Relaxed structures: P63/mmc Mg(0001) on Fm-3m VH2(111)

12 cells of Mg(0001) on 13 of VH2(111), with [1-100] along [3-41]; the film is strained by −2.0% and −2.0% in the plane and +1.1% along its normal. The learned potential PET-MAD placed the film on the substrate, for up to three pairs of terminations. DFT then relaxed up to 6 Å on each side of the interface, with the rest of the substrate held and the rest of the film rigid, and the same atoms of each slab alone.

The interface (H104Mg60V52), relaxed in r2SCAN+rVV10:
216
Lattice="-2.9569 10.2432 0 -7.3924 -7.6824 0 0 0 34.56" pbc="T T F"
H -7.392 -5.985 6.833
H -5.914 -3.424 6.833
H -7.392 -0.864 6.833
H -4.435 -0.864 6.833
H -1.478 -0.864 6.833
H -8.871 1.697 6.833
H -5.914 1.697 6.833
H -2.957 1.697 6.833
H -7.392 4.258 6.833
H -4.435 4.258 6.833
H -1.478 4.258 6.833
H -5.914 6.819 6.833
H -2.957 6.819 6.833
V -5.913 -5.13 7.601
V -7.391 -2.569 7.601
V -4.434 -2.569 7.601
V -8.87 -0.009 7.601
V -5.913 -0.008 7.601
V -2.956 -0.008 7.601
V -7.391 2.552 7.601
V -4.434 2.552 7.601
V -1.477 2.552 7.601
V -5.913 5.113 7.601
V -2.956 5.113 7.601
V -4.434 7.674 7.601
V -2.956 10.235 7.601
H -7.394 -4.276 8.127
H -4.437 -4.276 8.127
H -8.872 -1.716 8.127
H -5.915 -1.716 8.127
H -2.958 -1.716 8.127
H -7.394 0.845 8.127
H -4.437 0.845 8.127
H -1.48 0.845 8.127
H -8.872 3.406 8.127
H -5.915 3.406 8.127
H -2.958 3.406 8.127
H -4.437 5.967 8.127
H -2.958 8.527 8.127
H -5.916 -5.124 9.341
H -7.394 -2.563 9.341
H -4.437 -2.563 9.341
H -8.873 -0.002 9.341
H -5.916 -0.002 9.341
H -2.959 -0.002 9.341
H -0.002 -0.002 9.341
H -7.394 2.558 9.341
H -4.437 2.558 9.341
H -1.48 2.558 9.341
H -5.916 5.119 9.341
H -2.959 5.119 9.341
H -4.437 7.68 9.341
V -7.395 -4.269 9.949
V -4.438 -4.269 9.949
V -8.873 -1.708 9.949
V -5.916 -1.708 9.949
V -2.959 -1.708 9.949
V -7.395 0.852 9.949
V -4.438 0.853 9.949
V -1.481 0.853 9.949
V -8.873 3.413 9.949
V -5.916 3.413 9.949
V -2.959 3.413 9.949
V -4.438 5.974 9.949
V -2.959 8.535 9.949
H -7.395 -5.978 10.541
H -5.916 -3.417 10.541
H -7.395 -0.856 10.541
H -4.438 -0.856 10.541
H -1.481 -0.856 10.541
H -8.873 1.705 10.541
H -5.916 1.705 10.541
H -2.96 1.705 10.541
H -7.395 4.265 10.541
H -4.438 4.265 10.541
H -1.481 4.265 10.541
H -5.916 6.826 10.541
H -2.96 6.826 10.541
H -7.389 -4.28 11.752
H -4.433 -4.281 11.759
H -8.868 -1.706 11.757
H -5.918 -1.718 11.759
H -2.966 -1.715 11.758
H -7.392 0.848 11.76
H -4.445 0.848 11.757
H -1.487 0.845 11.751
H -8.867 3.4 11.757
H -5.91 3.409 11.759
H -2.957 3.417 11.752
H -4.434 5.977 11.758
H -2.959 8.533 11.758
V -7.395 -5.993 12.338
V -2.965 1.709 12.338
V -1.471 4.265 12.339
V -5.911 -3.43 12.353
V -7.39 -0.857 12.362
V -4.446 -0.861 12.354
V -1.489 -0.861 12.351
V -8.87 1.698 12.361
V -5.918 1.704 12.362
V -7.388 4.254 12.355
V -4.431 4.273 12.352
V -5.916 6.822 12.357
V -2.955 6.831 12.354
H -5.915 -5.141 12.934
H -7.381 -2.567 12.941
H -2.969 0.002 12.929
H -4.44 2.57 12.943
H -1.479 2.556 12.893
H -2.946 5.125 12.932
H -2.966 10.227 12.941
H -4.436 -2.566 12.957
H -8.866 -0.006 12.96
H -5.917 0.003 12.96
H -7.397 2.551 12.962
H -5.914 5.119 12.959
H -4.439 7.678 12.957
H -7.426 -6.033 14.148
H -2.988 1.762 14.148
H -1.422 4.262 14.148
H -5.865 -3.505 14.153
H -7.343 -0.888 14.181
H -4.459 -0.873 14.164
H -1.586 -0.863 14.151
H -8.924 1.671 14.18
H -5.915 1.765 14.181
H -7.373 4.255 14.166
H -4.396 4.355 14.154
H -5.922 6.825 14.16
H -2.968 6.846 14.165
V -5.932 -5.223 14.738
V -7.297 -2.628 14.747
V -0.109 -0.059 14.745
V -3.041 0.064 14.729
V -1.477 2.559 14.677
V -2.869 5.151 14.736
V -4.444 -2.595 14.778
V -8.843 -0.052 14.771
V -5.892 0.048 14.772
V -7.448 2.553 14.774
V -4.43 2.679 14.753
V -5.893 5.138 14.782
V -4.473 7.696 14.779
H -8.758 -1.754 15.398
H -5.883 -1.683 15.412
H -7.396 0.85 15.373
H -4.462 0.976 15.4
H -8.969 3.329 15.4
H -5.956 3.436 15.418
H -2.961 8.486 15.409
H -7.38 -4.34 15.469
H -4.463 -4.317 15.491
H -2.999 -1.661 15.484
H -1.551 0.873 15.464
H -2.901 3.458 15.473
H -4.388 5.981 15.488
Mg -2.026 -0.493 17.247
Mg -5.925 6.826 17.206
Mg -5.98 -4.068 17.263
Mg -8.344 -2.075 17.332
Mg -5.202 -1.282 17.282
Mg -7.408 0.852 17.327
Mg -4.409 1.506 17.334
Mg -9.474 3.129 17.332
Mg -6.664 3.833 17.287
Mg -3.866 4.551 17.259
Mg -2.96 7.691 17.277
Mg -1.502 2.557 17.438
Mg -7.123 -5.525 19.912
Mg -6.452 -2.554 19.895
Mg -3.454 -1.728 19.861
Mg -8.648 -0.405 19.915
Mg -5.684 0.39 19.918
Mg -2.709 1.237 19.911
Mg -7.857 2.561 19.916
Mg -4.922 3.365 19.89
Mg -2.014 4.276 19.912
Mg -7.138 5.547 19.864
Mg -4.203 6.402 19.858
Mg -3.422 9.416 19.887
Mg -5.922 -4.274 22.471
Mg -8.14 -2.139 22.471
Mg -5.183 -1.286 22.471
Mg -2.226 -0.432 22.471
Mg -7.4 0.848 22.471
Mg -4.444 1.702 22.471
Mg -1.487 2.555 22.471
Mg -9.618 2.982 22.471
Mg -6.661 3.836 22.471
Mg -3.704 4.689 22.471
Mg -5.922 6.823 22.471
Mg -2.965 7.677 22.471
Mg -7.152 -5.554 25.09
Mg -6.412 -2.567 25.09
Mg -3.455 -1.713 25.09
Mg -8.63 -0.432 25.09
Mg -5.673 0.421 25.09
Mg -2.716 1.275 25.09
Mg -7.891 2.555 25.09
Mg -4.934 3.409 25.09
Mg -1.977 4.262 25.09
Mg -7.152 5.543 25.09
Mg -4.195 6.396 25.09
Mg -3.455 9.384 25.09
Mg -5.921 -4.274 27.732
Mg -8.139 -2.14 27.732
Mg -5.182 -1.286 27.732
Mg -2.225 -0.432 27.732
Mg -7.4 0.848 27.732
Mg -4.443 1.702 27.732
Mg -1.486 2.555 27.732
Mg -9.618 2.982 27.732
Mg -6.661 3.836 27.732
Mg -3.704 4.689 27.732
Mg -5.921 6.823 27.732
Mg -2.965 7.677 27.732

The strained slab of P63/mmc Mg(0001) alone (Mg60), relaxed in r2SCAN+rVV10:
60
Lattice="-2.9569 10.2432 0 -7.3924 -7.6824 0 0 0 24" pbc="T T F"
Mg -5.929 -4.278 6.748
Mg -8.149 -2.143 6.742
Mg -2.234 -0.438 6.743
Mg -7.409 0.844 6.742
Mg -4.453 1.699 6.746
Mg -1.496 2.551 6.741
Mg -9.627 2.978 6.745
Mg -6.67 3.832 6.745
Mg -3.713 4.684 6.744
Mg -5.929 6.817 6.745
Mg -2.973 7.673 6.746
Mg -5.191 -1.289 6.75
Mg -7.162 -5.557 9.385
Mg -6.422 -2.57 9.387
Mg -3.465 -1.715 9.385
Mg -8.64 -0.434 9.385
Mg -5.684 0.419 9.388
Mg -2.728 1.273 9.385
Mg -7.9 2.554 9.386
Mg -4.944 3.409 9.387
Mg -1.985 4.261 9.383
Mg -7.162 5.541 9.388
Mg -4.203 6.396 9.386
Mg -3.466 9.382 9.387
Mg -5.93 -4.276 11.998
Mg -8.148 -2.142 11.998
Mg -5.191 -1.289 11.998
Mg -2.234 -0.435 11.998
Mg -7.409 0.845 11.998
Mg -4.452 1.699 11.998
Mg -1.495 2.552 11.998
Mg -9.626 2.979 11.998
Mg -6.669 3.833 11.998
Mg -3.712 4.686 11.998
Mg -5.93 6.82 11.998
Mg -2.973 7.674 11.998
Mg -7.16 -5.557 14.618
Mg -6.421 -2.569 14.618
Mg -3.464 -1.716 14.618
Mg -8.638 -0.435 14.618
Mg -5.681 0.418 14.618
Mg -2.724 1.272 14.618
Mg -7.899 2.552 14.618
Mg -4.942 3.406 14.618
Mg -1.985 4.259 14.618
Mg -7.16 5.54 14.618
Mg -4.203 6.393 14.618
Mg -3.463 9.381 14.618
Mg -5.929 -4.277 17.259
Mg -8.147 -2.142 17.259
Mg -5.19 -1.289 17.259
Mg -2.233 -0.435 17.259
Mg -7.408 0.845 17.259
Mg -4.451 1.699 17.259
Mg -1.494 2.552 17.259
Mg -9.626 2.979 17.259
Mg -6.669 3.833 17.259
Mg -3.712 4.686 17.259
Mg -5.929 6.82 17.259
Mg -2.973 7.674 17.259
